Relaxed point defects in BaZn2O3 (Cmc21)

Each is one defect in a periodic cell, named by the atoms that it adds and removes. Nearby atoms may have rearranged, and its site needn't be the most stable one. Unless it was free, the lattice is the bulk crystal's, which may come from another functional.

O in place of one Zn atom (Ba12O37Zn23, charge -2), loosely relaxed in r2SCAN:
72
Lattice="10.5653 0 0 0 0 -11.1744 5.2827 9.0834 -5.5872" pbc="T T T"
O 7.701 8.36 -14.922
O 13.583 8.541 -14.907
Zn 12.618 7.062 -14.07
O 10.673 7.431 -14.078
Zn 8.735 6.996 -13.977
Ba 5.314 7.498 -13.941
O 2.936 3.308 -12.46
O 13.291 6.94 -12.267
O 8.403 6.761 -12.083
O 6.688 3.888 -11.988
O 9.508 3.885 -11.644
O 5.386 1.069 -11.32
Ba 10.851 1.728 -11.316
Zn 3.61 1.876 -11.338
O 10.825 4.535 -11.327
O 5.437 7.837 -11.275
Zn 7.083 2.12 -11.211
Ba 4.264 5.077 -11.204
Zn 7.975 5.08 -11.191
Ba 10.912 7.284 -11.201
Zn 7.393 8.158 -11.226
Zn 14.075 8.354 -11.208
O 3.23 2.324 -9.427
O 7.484 2.397 -9.272
O 8.226 5.421 -9.289
O 12.823 5.351 -9.284
O 7.787 8.481 -9.345
O 13.577 8.466 -9.299
Ba 10.53 4.307 -8.674
O 10.696 1.584 -8.617
O 5.213 4.839 -8.565
Ba 5.442 7.508 -8.561
Ba 5.379 1.032 -8.465
Zn 2.043 1.057 -8.54
O 10.65 7.477 -8.456
Zn 8.746 1.182 -8.433
Zn 3.4 4.036 -8.419
Zn 7.027 4.114 -8.429
Zn 12.607 7.024 -8.363
Zn 8.716 7.082 -8.378
O 2.474 0.7 -6.683
O 8.556 0.999 -6.482
O 3.052 3.65 -6.544
O 7.329 3.792 -6.481
O 8.247 6.635 -6.52
O 13.013 6.774 -6.464
O 10.572 4.526 -5.862
O 5.441 1.126 -5.767
Ba 5.177 5.095 -5.768
O 5.313 7.764 -5.764
Zn 3.663 1.927 -5.744
Ba 10.901 1.855 -5.727
Zn 12.489 4.997 -5.704
Ba 10.577 7.562 -5.655
Zn 7.174 2.06 -5.577
Zn 8.626 4.922 -5.588
Zn 7.249 8.016 -5.615
Zn 13.961 8.274 -5.637
O 3.12 2.307 -3.934
O 12.872 5.355 -3.828
O 8.356 5.265 -3.659
O 7.462 2.388 -3.635
O 5.218 4.896 -3.161
O 10.674 1.528 -3.03
Zn 3.49 4 -3
Ba 5.305 1.057 -2.928
Zn 2.057 1.118 -2.845
Zn 8.723 1.136 -2.83
Zn 6.992 4.121 -2.757
Ba 10.686 4.285 -2.812
O 2.482 0.512 -1.041
O 8.399 0.927 -0.914

O in place of one Zn atom (Ba12O37Zn23, charge -1, atomic moments summing to 0.9 μB), loosely relaxed in r2SCAN:
72
Lattice="10.5653 0 0 0 0 -11.1744 5.2827 9.0834 -5.5872" pbc="T T T"
O 7.701 8.369 -14.917
O 13.571 8.542 -14.909
Zn 12.614 7.062 -14.067
O 10.671 7.425 -14.085
Zn 8.734 7.004 -13.98
Ba 5.31 7.503 -13.954
O 2.908 3.315 -12.471
O 13.294 6.925 -12.269
O 8.421 6.769 -12.078
O 6.761 3.901 -11.987
O 9.585 3.919 -11.62
O 10.895 4.516 -11.352
O 5.362 1.116 -11.327
Ba 10.806 1.65 -11.301
Zn 3.575 1.885 -11.31
O 5.435 7.809 -11.275
Zn 7.078 2.119 -11.212
Ba 4.301 5.086 -11.206
Zn 8.01 5.101 -11.181
Ba 10.92 7.326 -11.221
Zn 7.386 8.158 -11.226
Zn 14.075 8.347 -11.217
O 3.227 2.326 -9.417
O 7.499 2.401 -9.287
O 12.845 5.348 -9.287
O 8.246 5.412 -9.29
O 7.783 8.478 -9.344
O 13.567 8.459 -9.312
Ba 10.553 4.293 -8.653
O 10.694 1.583 -8.608
O 5.225 4.833 -8.57
Ba 5.433 7.505 -8.551
Ba 5.392 1.032 -8.465
Zn 2.04 1.058 -8.528
O 10.654 7.464 -8.464
Zn 8.745 1.18 -8.434
Zn 3.413 4.035 -8.416
Zn 7.039 4.108 -8.432
Zn 12.609 7.02 -8.369
Zn 8.72 7.08 -8.383
O 2.463 0.712 -6.662
O 8.532 0.984 -6.488
O 3.062 3.652 -6.538
O 7.334 3.787 -6.488
O 8.246 6.64 -6.525
O 13.015 6.769 -6.472
O 10.57 4.531 -5.853
O 5.427 1.137 -5.752
Ba 5.195 5.098 -5.767
O 5.312 7.775 -5.76
Ba 10.875 1.847 -5.742
Zn 3.653 1.936 -5.725
Zn 12.491 5.003 -5.714
Ba 10.576 7.588 -5.653
Zn 7.17 2.062 -5.575
Zn 8.622 4.927 -5.596
Zn 7.256 8.015 -5.609
Zn 13.95 8.261 -5.632
O 3.101 2.31 -3.901
O 12.873 5.354 -3.833
O 8.329 5.278 -3.669
O 7.468 2.391 -3.638
O 5.199 4.865 -3.135
O 10.66 1.53 -3.023
Zn 3.469 4.003 -3.013
Ba 5.314 1.053 -2.919
Ba 10.664 4.297 -2.866
Zn 2.028 1.094 -2.84
Zn 8.715 1.121 -2.843
Zn 6.991 4.117 -2.763
O 2.468 0.529 -1.028
O 8.367 0.91 -0.927

Ba in place of one O atom (Ba13O35Zn24, charge +4), loosely relaxed in r2SCAN:
72
Lattice="10.5653 0 0 0 0 -11.1744 5.2827 9.0834 -5.5872" pbc="T T T"
O 7.804 8.509 -14.996
O 13.543 8.377 -14.864
Ba 5.425 7.522 -14.06
O 10.528 7.573 -14.106
Zn 8.642 7.024 -14.037
Zn 12.406 7.109 -14.005
Zn 12.235 4.969 -12.486
O 7.847 3.56 -12.285
O 8.16 6.629 -12.194
O 3.269 3.991 -11.965
O 12.782 6.825 -12.021
Ba 5.708 4.945 -11.414
O 5.257 1.465 -11.334
Ba 10.433 1.704 -11.337
Zn 7.146 1.952 -11.319
O 10.742 4.542 -11.326
Zn 8.814 4.995 -11.3
O 5.358 7.661 -11.316
Ba 10.433 7.882 -11.309
Zn 7.285 8.097 -11.251
Zn 14.016 8.152 -11.282
Zn 3.438 2.193 -11.186
Ba 12.945 5.462 -9.775
O 8.143 5.388 -9.469
O 7.643 2.373 -9.427
O 7.888 8.515 -9.418
O 2.938 2.617 -9.254
O 13.689 8.086 -9.305
Ba 5.371 1.087 -8.571
O 10.605 1.424 -8.616
Zn 6.978 4.062 -8.552
O 5.113 4.734 -8.643
O 10.744 7.372 -8.597
Zn 1.986 1.081 -8.497
Zn 8.79 7.032 -8.51
Ba 5.603 7.462 -8.455
Zn 8.663 1.012 -8.439
Ba 10.064 4.015 -8.346
Zn 3.746 3.632 -7.884
Zn 12.484 7.769 -7.831
O 7.583 3.779 -6.718
O 8.158 6.808 -6.66
O 2.469 0.697 -6.615
O 8.398 0.774 -6.529
O 12.786 6.647 -6.299
O 3.133 3.81 -6.155
O 5.366 1.463 -5.862
Ba 10.762 1.619 -5.712
Zn 7.207 2.098 -5.729
O 10.474 4.429 -5.742
Zn 8.608 5.121 -5.729
O 5.295 7.76 -5.735
Zn 7.217 8.221 -5.651
Ba 5.456 5.056 -5.611
Ba 10.378 7.794 -5.591
Zn 3.512 1.964 -5.536
Zn 13.948 8.019 -5.543
Zn 12.332 4.981 -5.401
O 8.048 5.425 -3.89
O 7.636 2.321 -3.813
O 3.117 2.333 -3.66
O 12.508 5.154 -3.324
Ba 10.063 3.968 -3.104
Zn 8.671 0.893 -3.001
O 10.578 1.31 -2.996
O 5.311 4.739 -2.971
Ba 5.296 1.194 -2.884
Zn 7.091 3.992 -2.911
Zn 1.977 1.052 -2.806
Zn 3.542 4.013 -2.838
O 7.913 0.4 -1.192
O 2.256 0.895 -0.886

Zn in place of one O atom (Ba12O35Zn25, charge +2), loosely relaxed in r2SCAN:
72
Lattice="10.5653 0 0 0 0 -11.1744 5.2827 9.0834 -5.5872" pbc="T T T"
O 7.715 8.406 -14.994
O 13.686 8.277 -14.746
Ba 5.459 7.262 -14.1
Zn 8.732 7.051 -13.973
O 10.572 7.767 -13.991
Zn 12.395 7.078 -13.898
O 7.681 3.582 -12.204
O 3.184 3.679 -12.228
O 8.25 6.631 -12.131
O 12.724 6.708 -11.866
Zn 12.403 4.777 -11.495
O 10.603 4.232 -11.364
O 5.313 7.471 -11.363
Zn 14.051 8.094 -11.386
O 5.231 1.451 -11.306
Ba 10.398 1.581 -11.286
Zn 7.132 1.902 -11.296
Ba 5.431 4.727 -11.346
Zn 7.204 8.034 -11.259
Zn 3.333 1.996 -11.207
Zn 8.753 4.938 -11.242
Ba 10.421 8.005 -11.233
Zn 13.154 6.24 -9.69
O 7.636 2.284 -9.43
O 2.919 2.472 -9.357
O 7.709 8.424 -9.403
O 8.462 5.347 -9.338
O 13.639 8.118 -9.35
O 10.597 1.503 -8.568
O 5.355 4.556 -8.634
Zn 1.942 1.012 -8.497
Ba 5.269 1.413 -8.467
Zn 7.285 4.025 -8.503
Zn 3.392 4.203 -8.546
Ba 10.645 4.16 -8.466
O 10.588 7.886 -8.487
Zn 8.69 0.987 -8.419
Zn 8.786 7.087 -8.431
Ba 5.54 7.336 -8.442
Zn 12.38 7.874 -7.831
O 2.95 3.81 -6.656
O 2.369 0.632 -6.615
O 7.549 3.684 -6.602
O 8.182 6.712 -6.608
O 8.294 0.705 -6.518
O 12.626 6.753 -6.318
O 10.508 4.338 -5.777
Ba 5.301 4.759 -5.789
O 5.235 1.604 -5.749
Ba 10.646 1.688 -5.728
Zn 7.16 2.018 -5.651
Zn 3.327 2.088 -5.727
Zn 8.659 5.005 -5.706
O 5.242 7.547 -5.743
Zn 7.149 8.065 -5.658
Zn 12.36 4.983 -5.576
Ba 10.334 7.853 -5.499
Zn 13.9 7.911 -5.458
O 2.786 2.443 -3.869
O 7.546 2.279 -3.758
O 8.296 5.386 -3.792
O 12.64 5.367 -3.643
O 5.296 4.538 -3.067
O 10.519 1.345 -2.991
Zn 3.359 4.119 -2.958
Ba 10.45 4.084 -2.974
Zn 8.644 0.95 -2.946
Zn 1.902 1.022 -2.879
Ba 5.115 1.484 -2.885
Zn 7.208 4.032 -2.901
O 8.003 0.395 -1.125
O 2.209 0.709 -0.971

Zn in place of one O atom (Ba12O35Zn25, charge +4), loosely relaxed in r2SCAN:
72
Lattice="10.5653 0 0 0 0 -11.1744 5.2827 9.0834 -5.5872" pbc="T T T"
O 7.809 8.456 -14.914
O 13.596 8.333 -14.699
Ba 5.463 7.303 -13.978
Zn 8.632 6.986 -13.926
Zn 12.462 6.983 -13.9
O 10.565 7.397 -13.928
O 7.895 3.454 -12.271
O 3.302 3.706 -12.093
O 8.032 6.558 -12.1
O 12.907 6.737 -11.81
Zn 12.456 4.831 -11.711
Zn 13.989 8.458 -11.468
O 5.27 1.29 -11.411
Zn 7.147 1.79 -11.401
Ba 10.407 1.756 -11.318
O 10.677 4.523 -11.313
Ba 5.639 4.634 -11.34
Zn 8.745 4.913 -11.254
Zn 3.419 1.93 -11.228
O 5.115 7.447 -11.219
Ba 10.407 7.704 -11.18
Zn 7.08 8.017 -11.163
Zn 14.016 6.452 -10.175
O 7.474 2.249 -9.489
O 13.571 8.249 -9.425
O 7.772 8.436 -9.378
O 3.065 2.34 -9.331
O 8.446 5.253 -9.331
O 4.383 5.337 -9.009
O 10.596 1.739 -8.64
Zn 1.884 1.036 -8.469
Ba 5.316 0.971 -8.523
Zn 8.753 1.074 -8.526
Ba 10.894 4.542 -8.49
Zn 7.585 3.826 -8.43
Zn 8.698 7.027 -8.412
O 10.657 7.445 -8.427
Zn 3.458 3.864 -8.325
Ba 5.506 7.644 -8.22
Zn 12.517 7.686 -7.915
O 2.157 0.594 -6.568
O 8.302 1.005 -6.627
O 7.187 3.826 -6.596
O 8.074 6.767 -6.599
O 2.833 3.654 -6.547
O 12.876 6.634 -6.365
O 5.196 1.287 -5.857
Ba 10.638 1.927 -5.778
O 10.429 4.599 -5.818
Zn 3.353 1.897 -5.705
Zn 6.971 2.071 -5.687
Zn 8.475 5.042 -5.721
Ba 5.072 4.963 -5.594
Ba 10.382 7.623 -5.555
Zn 12.365 4.968 -5.495
O 5.272 7.634 -5.543
Zn 7.183 8.157 -5.547
Zn 13.917 7.99 -5.411
O 7.45 2.249 -3.813
O 2.991 2.374 -3.831
O 8.176 5.377 -3.81
O 12.719 5.256 -3.585
O 10.539 1.446 -3.05
Zn 8.651 1.018 -2.979
Ba 10.341 4.207 -2.98
O 5.321 4.622 -2.958
Zn 1.921 1.091 -2.892
Ba 5.164 1.166 -2.931
Zn 3.462 4.001 -2.867
Zn 7.162 3.958 -2.922
O 8.097 0.335 -1.168
O 2.144 0.764 -0.967

Zn in place of one O atom (Ba12O35Zn25, charge -2), loosely relaxed in r2SCAN:
72
Lattice="10.5653 0 0 0 0 -11.1744 5.2827 9.0834 -5.5872" pbc="T T T"
O 7.718 8.469 -14.916
O 13.426 8.492 -14.931
Zn 12.477 7.048 -14.063
O 10.564 7.531 -14.114
Ba 5.263 7.553 -14.077
Zn 8.65 7.028 -14.019
O 3.073 3.709 -12.179
O 7.504 3.686 -12.157
O 12.863 6.687 -12.175
O 8.262 6.68 -12.14
O 10.572 4.449 -11.474
Ba 5.292 4.914 -11.382
O 5.272 7.574 -11.368
Ba 10.533 1.676 -11.334
Zn 8.652 4.955 -11.279
Zn 12.492 4.97 -11.287
O 5.269 1.344 -11.245
Zn 7.101 2.027 -11.171
Zn 3.44 2.055 -11.175
Ba 10.571 7.64 -11.195
Zn 7.237 8.009 -11.203
Zn 13.873 8.012 -11.217
O 8.366 5.338 -9.386
O 12.798 5.355 -9.403
O 3.007 2.42 -9.302
O 7.549 2.415 -9.305
O 7.584 8.394 -9.328
O 13.517 8.405 -9.346
O 5.293 4.839 -8.792
Ba 10.594 4.115 -8.714
O 10.567 1.342 -8.594
Zn 1.946 1.077 -8.394
Zn 8.624 1.089 -8.396
Ba 5.279 1.277 -8.381
Zn 3.481 4.159 -8.438
Zn 7.1 4.155 -8.443
Zn 8.652 7.006 -8.383
Zn 12.467 7.008 -8.364
Ba 5.253 7.403 -8.363
O 10.567 7.608 -8.404
O 13.547 6.659 -6.756
O 7.778 6.701 -6.652
O 2.346 0.652 -6.534
O 8.203 0.661 -6.545
O 3.547 3.696 -6.548
O 7.012 3.692 -6.548
Zn 10.595 4.34 -5.964
Zn 12.731 5.033 -5.859
Zn 8.426 4.933 -5.833
O 5.272 1.115 -5.65
Zn 3.471 1.997 -5.616
Zn 7.066 1.988 -5.62
Ba 5.283 5.213 -5.569
Ba 10.377 7.735 -5.637
O 5.27 8.007 -5.604
Zn 7.2 8.196 -5.596
Zn 13.867 8.164 -5.614
Ba 10.558 1.305 -5.544
O 13.04 5.437 -3.851
O 8.208 5.395 -3.828
O 3.081 2.321 -3.717
O 7.466 2.32 -3.73
Ba 10.623 4.342 -2.996
O 5.312 4.752 -2.964
O 10.558 1.545 -2.893
Zn 3.464 4.064 -2.91
Zn 7.157 4.061 -2.891
Zn 1.936 1.035 -2.836
Zn 8.614 1.047 -2.85
Ba 5.283 1.197 -2.834
O 8.177 0.738 -0.979
O 2.359 0.758 -0.96

Zn in place of one O atom (Ba12O35Zn25, charge +3, atomic moments summing to 0.7 μB), loosely relaxed in r2SCAN:
72
Lattice="10.5653 0 0 0 0 -11.1744 5.2827 9.0834 -5.5872" pbc="T T T"
O 7.733 8.42 -14.93
O 13.58 8.364 -14.797
Ba 5.394 7.334 -14.04
O 10.564 7.467 -13.991
Zn 8.645 6.991 -13.945
Zn 12.47 7.013 -13.944
O 7.783 3.502 -12.223
O 3.26 3.713 -12.131
O 8.186 6.598 -12.091
O 12.918 6.72 -12
Zn 12.504 4.883 -11.461
O 5.226 1.25 -11.375
Zn 7.074 1.847 -11.358
Ba 5.556 4.829 -11.363
Zn 14.061 8.191 -11.375
Ba 10.373 1.715 -11.305
Zn 3.396 1.96 -11.255
O 10.668 4.426 -11.327
O 5.321 7.538 -11.304
Zn 8.755 4.915 -11.25
Ba 10.526 7.721 -11.185
Zn 7.215 8.07 -11.217
Zn 13.623 6.188 -9.603
O 7.448 2.245 -9.437
O 2.993 2.336 -9.369
O 13.645 8.137 -9.368
O 7.844 8.515 -9.395
O 8.391 5.302 -9.338
O 4.634 5.272 -8.856
O 10.549 1.683 -8.613
Zn 1.852 1.023 -8.488
Ba 5.242 1.035 -8.508
Zn 7.51 3.876 -8.452
Ba 10.79 4.444 -8.472
Zn 8.682 1.041 -8.448
Zn 3.433 3.871 -8.405
Zn 8.716 7.068 -8.416
O 10.62 7.584 -8.436
Ba 5.575 7.648 -8.345
Zn 12.435 7.803 -7.869
O 2.256 0.646 -6.617
O 2.88 3.672 -6.592
O 7.274 3.755 -6.587
O 8.083 6.731 -6.606
O 8.319 0.798 -6.542
O 12.821 6.643 -6.404
O 5.219 1.314 -5.823
Ba 10.63 1.815 -5.757
O 10.447 4.514 -5.814
Zn 3.378 1.949 -5.701
Zn 7.042 1.997 -5.687
Ba 5.118 4.948 -5.714
Zn 8.521 5.004 -5.71
Zn 12.372 4.946 -5.559
O 5.255 7.64 -5.642
Zn 7.169 8.136 -5.588
Ba 10.376 7.621 -5.548
Zn 13.907 7.975 -5.486
O 7.45 2.236 -3.797
O 2.928 2.448 -3.848
O 8.255 5.344 -3.796
O 12.755 5.316 -3.684
Zn 8.649 1.019 -2.964
O 10.529 1.442 -3.031
Ba 10.464 4.214 -2.951
O 5.328 4.643 -3.022
Zn 1.927 1.135 -2.88
Ba 5.117 1.26 -2.927
Zn 7.175 3.97 -2.919
Zn 3.447 4.085 -2.874
O 8.009 0.372 -1.182
O 2.131 0.758 -0.973

Zn in place of one O atom (Ba12O35Zn25, charge -1, atomic moments summing to 0.4 μB), loosely relaxed in r2SCAN:
72
Lattice="10.5653 0 0 0 0 -11.1744 5.2827 9.0834 -5.5872" pbc="T T T"
O 7.692 8.462 -14.91
O 13.446 8.47 -14.916
O 10.568 7.517 -14.1
Ba 5.277 7.563 -14.056
Zn 8.652 7.027 -14.028
Zn 12.482 7.034 -14.046
O 3.102 3.708 -12.158
O 12.903 6.684 -12.162
O 7.471 3.698 -12.148
O 8.23 6.681 -12.148
O 10.571 4.471 -11.477
Ba 5.29 4.98 -11.368
O 5.277 1.291 -11.25
Ba 10.557 1.666 -11.336
Zn 8.635 4.961 -11.281
Zn 12.51 4.969 -11.282
O 5.282 7.665 -11.342
Zn 3.464 2.037 -11.187
Zn 7.092 2.024 -11.182
Ba 10.571 7.624 -11.211
Zn 7.258 8.048 -11.21
Zn 13.874 8.045 -11.214
O 8.358 5.333 -9.382
O 12.787 5.346 -9.389
O 3.019 2.412 -9.314
O 7.539 2.409 -9.313
O 7.606 8.394 -9.328
O 13.515 8.41 -9.337
Ba 10.579 4.094 -8.754
O 5.287 4.866 -8.786
O 10.568 1.391 -8.578
Zn 3.489 4.144 -8.457
Zn 7.082 4.142 -8.455
Zn 1.953 1.077 -8.409
Zn 8.62 1.083 -8.414
Ba 5.282 1.24 -8.378
Zn 8.655 7 -8.382
Zn 12.473 7.012 -8.38
Ba 5.267 7.429 -8.385
O 10.566 7.567 -8.41
O 13.347 6.678 -6.665
O 3.552 3.688 -6.557
O 7 3.692 -6.55
O 7.853 6.698 -6.624
O 2.345 0.684 -6.54
O 8.215 0.684 -6.547
Zn 10.566 4.409 -5.979
Zn 8.385 4.914 -5.808
Zn 12.741 4.938 -5.822
O 5.278 1.091 -5.649
Ba 10.563 1.367 -5.603
Zn 3.509 1.988 -5.617
Zn 7.05 1.983 -5.62
Ba 5.273 5.215 -5.589
Ba 10.506 7.693 -5.648
O 5.277 7.984 -5.639
Zn 7.225 8.189 -5.6
Zn 13.88 8.179 -5.608
O 8.225 5.374 -3.81
O 12.954 5.391 -3.831
O 3.091 2.33 -3.727
O 7.463 2.334 -3.733
Ba 10.587 4.308 -2.962
O 5.291 4.786 -2.97
Zn 1.947 1.042 -2.856
Zn 8.613 1.061 -2.856
O 10.564 1.533 -2.922
Zn 3.458 4.067 -2.89
Zn 7.121 4.069 -2.881
Ba 5.283 1.158 -2.847
O 2.354 0.756 -0.973
O 8.204 0.752 -0.978
